Relaxed structures: I41/a AgTcO4(001) on Fm-3m SrTe(100)

4 cells of AgTcO4(001) on 5 of SrTe(100), with [010] along [01-3]; the film is strained by +1.0% and +1.0% in the plane and −1.1% along its normal. The learned potential PET-MAD placed the film on the substrate, for up to three pairs of terminations. DFT then relaxed up to 6 Å on each side of the interface, with the rest of the substrate held and the rest of the film rigid, and the same atoms of each slab alone.

The interface (32 Ag, 128 O, 30 Sr, 32 Tc and 30 Te atoms), relaxed in r2SCAN+rVV10:
252
Lattice="4.723 9.446 0 -9.446 4.723 0 0 0 56" pbc="T T F"
Te -9.442 4.727 7.423
Te -4.719 4.727 7.423
Te 0.004 4.727 7.423
Te -4.719 9.45 7.423
Te 0.004 9.45 7.423
Sr -2.355 2.364 7.549
Sr -7.078 7.087 7.549
Sr -2.355 7.087 7.549
Sr 2.368 7.087 7.549
Sr -2.355 11.81 7.549
Te -2.358 2.365 10.808
Sr -9.439 4.728 10.765
Sr -4.716 4.728 10.765
Sr 0.007 4.728 10.765
Te -7.081 7.089 10.808
Te -2.358 7.089 10.808
Te 2.365 7.089 10.808
Sr -4.716 9.45 10.765
Sr 0.007 9.45 10.765
Te -2.358 11.812 10.808
Te 0 0 14.115
Sr -2.361 2.361 14.115
Te -4.723 4.723 14.115
Te 0 4.723 14.115
Sr -7.085 7.085 14.115
Sr -2.361 7.085 14.115
Sr 2.361 7.085 14.115
Te -4.723 9.446 14.115
Te 0 9.446 14.115
Sr -2.362 11.808 14.115
Sr 0 0 17.454
Te -2.361 2.361 17.454
Sr -4.723 4.723 17.454
Sr 0 4.723 17.454
Te -7.085 7.085 17.454
Te -2.361 7.085 17.454
Te 2.361 7.085 17.454
Sr -4.723 9.446 17.454
Sr 0 9.446 17.454
Te -2.362 11.808 17.454
Sr -7.09 7.07 20.736
Sr -2.358 7.092 20.742
Sr -2.338 2.373 20.812
Te -4.699 4.696 20.767
Te -0.001 4.72 20.83
Sr 2.335 7.065 20.814
Te 4.68 9.421 20.797
Te -4.748 9.465 20.77
Te 0.041 9.461 20.802
Sr -2.362 11.803 20.79
Te -7.069 7.007 23.93
Te -2.382 7.144 23.943
Sr -9.363 4.719 24.134
Sr -4.703 4.775 24.109
Sr -4.749 9.38 24.112
Sr -0.091 9.438 24.147
Te -2.364 11.801 24.069
Te -2.32 2.392 24.329
Sr 0.001 4.71 24.306
Te 2.313 7.036 24.352
O 3.76 9.101 26.43
O 0.978 9.787 26.435
O 1.079 3.754 26.474
O -3.873 5.352 26.494
O -1.083 5.641 26.469
O -5.57 8.761 26.49
O -7.719 4.428 26.642
O -1.708 9.706 26.639
Ag -1.959 2.255 27.055
Ag 1.989 7.118 27.079
Tc -2.453 5.615 27.484
Tc -6.988 8.476 27.478
Tc -4.414 13.46 27.539
Tc -0.295 10.091 27.557
Ag -5.727 4.616 27.658
Ag -3.701 9.44 27.654
O -4.498 11.774 27.925
O -0.219 11.76 28.018
O -6.869 6.964 28.287
O -2.572 7.115 28.317
O -2.328 4.233 28.525
O 2.34 5.112 28.55
O -0.021 8.985 28.843
O 0.033 0.337 28.874
O -2.505 1.363 29.332
O 2.522 7.964 29.335
O 0.168 3.269 29.41
O -7.141 3.712 29.387
O -0.165 6.06 29.41
O -2.306 10.336 29.389
O -4.624 5.589 29.478
O -4.812 8.467 29.478
Tc 2.368 9.388 30.319
Ag -3.534 3.422 30.406
Tc 0 4.665 30.391
Tc -4.718 7.029 30.431
Ag -5.908 10.627 30.421
Tc -2.36 11.749 30.382
Ag -8.147 6.003 30.464
Ag -1.282 8.061 30.46
O 0.984 9.276 31.335
O -3.815 11.674 31.312
O -0.907 11.825 31.315
O -1.428 4.534 31.366
O 1.423 4.795 31.372
O -6.157 6.939 31.388
O -3.282 7.117 31.391
O 3.739 9.5 31.35
O -2.604 2.226 32.285
O 0.245 2.381 32.288
O -7.327 4.588 32.285
O -4.478 4.742 32.288
O -0.243 6.949 32.285
O 2.607 7.104 32.288
O -4.966 9.311 32.285
O -2.116 9.465 32.288
Tc -1.18 2.303 33.253
Tc -5.903 4.664 33.253
Ag -2.359 5.847 33.254
Tc 1.181 7.026 33.253
Ag -7.082 8.208 33.254
Tc -3.542 9.387 33.253
Ag 0.002 10.57 33.254
Ag -4.721 12.931 33.254
O -1.104 0.878 34.22
O -5.827 3.239 34.22
O -1.258 3.727 34.222
O 1.258 5.601 34.22
O -5.981 6.088 34.222
O -3.465 7.962 34.22
O 1.104 8.45 34.222
O -3.619 10.811 34.222
O -3.465 2.06 35.119
O 1.105 2.55 35.119
O -8.188 4.421 35.119
O -3.618 4.911 35.119
O -1.103 6.783 35.119
O 3.466 7.273 35.119
O -5.826 9.144 35.119
O -1.257 9.634 35.119
Tc -3.542 3.485 36.085
Ag 0 4.669 36.086
Tc -8.265 5.847 36.085
Ag -4.723 7.03 36.086
Tc -1.18 8.208 36.085
Ag 2.361 9.392 36.086
Tc -5.903 10.57 36.085
Ag -2.362 11.754 36.086
O -0.242 1.044 37.054
O -4.965 3.405 37.054
O -2.117 3.561 37.053
O 2.12 5.766 37.054
O -6.84 5.923 37.053
O -2.603 8.128 37.054
O 0.244 8.284 37.053
O -4.479 10.646 37.053
O 0.938 3.407 37.947
O -3.785 5.768 37.947
O 3.299 8.13 37.947
O -1.424 10.491 37.947
O -0.935 5.923 37.95
O -5.658 8.284 37.95
O 1.426 10.646 37.95
O -3.297 13.008 37.95
Ag -1.178 2.304 38.916
Ag -5.901 4.666 38.916
Tc -2.361 5.845 38.915
Ag 1.183 7.027 38.916
Tc -7.084 8.207 38.915
Ag -3.54 9.389 38.916
Tc 0 10.568 38.915
Tc -4.723 12.93 38.915
O -0.077 0.185 39.884
O -4.8 2.546 39.884
O -2.284 4.42 39.882
O 2.284 4.908 39.884
O -7.008 6.781 39.882
O -2.439 7.269 39.884
O 0.077 9.143 39.882
O -4.646 11.504 39.882
O -2.438 1.369 40.781
O 0.077 3.24 40.781
O -7.161 3.731 40.781
O -4.646 5.602 40.781
O -0.076 6.092 40.781
O 2.439 7.964 40.781
O -4.799 8.454 40.781
O -2.284 10.325 40.781
Ag -3.543 3.488 41.748
Tc 0.001 4.666 41.747
Ag -8.266 5.85 41.748
Tc -4.722 7.028 41.747
Ag -1.181 8.211 41.748
Tc 2.362 9.389 41.747
Ag -5.904 10.573 41.748
Tc -2.361 11.751 41.747
O -1.423 4.586 42.716
O 1.425 4.742 42.715
O -6.146 6.947 42.716
O -3.298 7.103 42.715
O 0.939 9.309 42.716
O 3.787 9.465 42.715
O -3.784 11.67 42.716
O -0.936 11.826 42.715
O -2.603 2.183 43.651
O 0.246 2.421 43.664
O -7.326 4.544 43.651
O -4.478 4.783 43.664
O -0.242 6.906 43.651
O 2.607 7.144 43.664
O -4.965 9.267 43.651
O -2.116 9.506 43.664
Tc -1.184 2.302 44.623
Tc -5.907 4.664 44.623
Tc 1.178 7.025 44.623
Tc -3.545 9.387 44.623
Ag -2.367 5.843 44.691
Ag -7.09 8.205 44.691
Ag -0.005 10.566 44.691
Ag -4.728 12.928 44.691
O -1.048 0.861 45.567
O -5.771 3.223 45.567
O -1.33 3.744 45.565
O 1.313 5.584 45.567
O -6.053 6.106 45.565
O -3.41 7.946 45.567
O 1.031 8.467 45.565
O -3.692 10.829 45.565
O -3.357 2.035 46.615
O 0.974 2.568 46.627
O -8.08 4.396 46.615
O -3.749 4.929 46.627
O -0.996 6.758 46.615
O 3.336 7.291 46.627
O -5.719 9.119 46.615
O -1.387 9.652 46.627
Ag -0.012 4.664 47.418
Ag -4.735 7.026 47.418
Ag 2.349 9.387 47.418
Ag -2.373 11.749 47.418
Tc -3.555 3.478 47.566
Tc -8.278 5.839 47.566
Tc -1.194 8.201 47.566
Tc -5.917 10.562 47.566
O -0.234 0.884 48.515
O -4.957 3.245 48.515
O -2.155 3.703 48.518
O 2.127 5.607 48.515
O -6.878 6.064 48.518
O -2.596 7.968 48.515
O 0.207 8.426 48.518
O -4.516 10.787 48.518

The strained slab of I41/a AgTcO4(001) alone (32 Ag, 128 O and 32 Tc atoms), relaxed in r2SCAN+rVV10:
192
Lattice="4.723 9.446 0 -9.446 4.723 0 0 0 35.84" pbc="T T F"
O 0.959 3.269 6.94
O -3.764 5.631 6.94
O -0.98 6.04 6.937
O 3.32 7.992 6.94
O -5.703 8.402 6.937
O -1.403 10.354 6.94
O 1.382 10.763 6.937
O -3.341 13.125 6.937
Tc -2.371 5.838 7.905
Tc -7.094 8.2 7.905
Tc -0.009 10.561 7.905
Tc -4.732 12.923 7.905
Ag -1.187 2.3 8.046
Ag -5.91 4.661 8.046
Ag 1.175 7.023 8.046
Ag -3.549 9.384 8.046
O -0.185 0.213 8.84
O -4.908 2.574 8.84
O -2.193 4.383 8.847
O 2.177 4.936 8.84
O -6.916 6.745 8.847
O -2.546 7.297 8.84
O 0.169 9.106 8.847
O -4.554 11.468 8.847
O -2.508 1.373 9.854
O 0.135 3.227 9.856
O -7.231 3.735 9.854
O -4.588 5.588 9.856
O -0.147 6.096 9.854
O 2.496 7.95 9.856
O -4.87 8.458 9.854
O -2.227 10.311 9.856
Ag -3.546 3.481 10.777
Tc -0.002 4.662 10.81
Ag -8.269 5.843 10.777
Tc -4.725 7.024 10.81
Ag -1.184 8.204 10.777
Tc 2.359 9.385 10.81
Ag -5.907 10.566 10.777
Tc -2.364 11.747 10.81
O -1.422 4.548 11.783
O 1.423 4.776 11.776
O -6.145 6.91 11.783
O -3.3 7.138 11.776
O 0.939 9.271 11.783
O 3.784 9.499 11.776
O -3.784 11.633 11.783
O -0.939 11.861 11.776
O -2.604 2.223 12.704
O 0.246 2.377 12.707
O -7.327 4.584 12.704
O -4.477 4.739 12.707
O -0.243 6.946 12.704
O 2.607 7.1 12.707
O -4.966 9.307 12.704
O -2.116 9.462 12.707
Tc -1.18 2.299 13.672
Tc -5.903 4.661 13.672
Ag -2.359 5.843 13.672
Tc 1.181 7.022 13.672
Ag -7.082 8.205 13.672
Tc -3.542 9.384 13.672
Ag 0.003 10.566 13.672
Ag -4.72 12.928 13.672
O -1.104 0.874 14.639
O -5.827 3.236 14.639
O -1.258 3.724 14.64
O 1.258 5.597 14.639
O -5.981 6.085 14.64
O -3.465 7.959 14.639
O 1.104 8.447 14.64
O -3.619 10.808 14.64
O -3.465 2.056 15.537
O 1.105 2.546 15.538
O -8.188 4.418 15.537
O -3.618 4.908 15.538
O -1.103 6.779 15.537
O 3.466 7.269 15.538
O -5.826 9.141 15.537
O -1.257 9.631 15.538
Tc -3.541 3.482 16.503
Ag 0 4.666 16.505
Tc -8.264 5.843 16.503
Ag -4.723 7.027 16.505
Tc -1.18 8.205 16.503
Ag 2.361 9.389 16.505
Tc -5.903 10.566 16.503
Ag -2.362 11.75 16.505
O -0.242 1.04 17.473
O -4.965 3.402 17.473
O -2.117 3.558 17.471
O 2.12 5.763 17.473
O -6.84 5.919 17.471
O -2.603 8.125 17.473
O 0.244 8.281 17.471
O -4.479 10.642 17.471
O 0.938 3.404 18.366
O -3.785 5.765 18.366
O -0.935 5.92 18.369
O 3.3 8.127 18.366
O -5.658 8.281 18.369
O -1.423 10.488 18.366
O 1.426 10.643 18.369
O -3.297 13.004 18.369
Ag -1.178 2.301 19.334
Ag -5.901 4.662 19.334
Tc -2.361 5.842 19.334
Ag 1.183 7.024 19.334
Tc -7.084 8.203 19.334
Ag -3.539 9.386 19.334
Tc 0 10.565 19.334
Tc -4.723 12.926 19.334
O -0.077 0.181 20.302
O -4.8 2.543 20.302
O -2.284 4.416 20.301
O 2.285 4.904 20.302
O -7.007 6.778 20.301
O -2.438 7.266 20.302
O 0.077 9.139 20.301
O -4.646 11.501 20.301
O -2.437 1.366 21.2
O 0.078 3.237 21.199
O -7.16 3.727 21.2
O -4.645 5.599 21.199
O -0.076 6.089 21.2
O 2.439 7.96 21.199
O -4.799 8.45 21.2
O -2.284 10.322 21.199
Ag -3.542 3.485 22.167
Tc 0.001 4.663 22.166
Ag -8.265 5.846 22.167
Tc -4.722 7.024 22.166
Ag -1.181 8.208 22.167
Tc 2.362 9.386 22.166
Ag -5.904 10.569 22.167
Tc -2.361 11.747 22.166
O -1.422 4.582 23.135
O 1.425 4.738 23.133
O -6.145 6.944 23.135
O -3.298 7.1 23.133
O 0.939 9.305 23.135
O 3.787 9.461 23.133
O -3.784 11.667 23.135
O -0.936 11.823 23.133
O -2.603 2.179 24.07
O 0.246 2.418 24.083
O -7.326 4.541 24.07
O -4.477 4.779 24.083
O -0.241 6.902 24.07
O 2.607 7.141 24.083
O -4.964 9.264 24.07
O -2.116 9.502 24.083
Tc -1.183 2.299 25.041
Tc -5.906 4.66 25.041
Tc 1.178 7.022 25.041
Tc -3.545 9.383 25.041
Ag -2.366 5.84 25.109
Ag -7.089 8.201 25.109
Ag -0.005 10.563 25.109
Ag -4.728 12.924 25.109
O -1.048 0.858 25.985
O -5.771 3.219 25.985
O -1.33 3.741 25.984
O 1.314 5.581 25.985
O -6.053 6.102 25.984
O -3.409 7.942 25.985
O 1.032 8.464 25.984
O -3.692 10.825 25.984
O -3.357 2.031 27.034
O 0.974 2.564 27.046
O -8.08 4.393 27.034
O -3.749 4.926 27.046
O -0.996 6.754 27.034
O 3.336 7.287 27.046
O -5.719 9.116 27.034
O -1.387 9.649 27.046
Ag -0.012 4.661 27.836
Ag -4.735 7.023 27.836
Ag 2.35 9.384 27.836
Ag -2.373 11.746 27.836
Tc -3.555 3.474 27.985
Tc -8.278 5.836 27.985
Tc -1.194 8.197 27.985
Tc -5.917 10.559 27.985
O -0.234 0.881 28.934
O -4.957 3.242 28.934
O -2.155 3.699 28.937
O 2.127 5.604 28.934
O -6.878 6.061 28.937
O -2.596 7.965 28.934
O 0.207 8.422 28.937
O -4.516 10.784 28.937
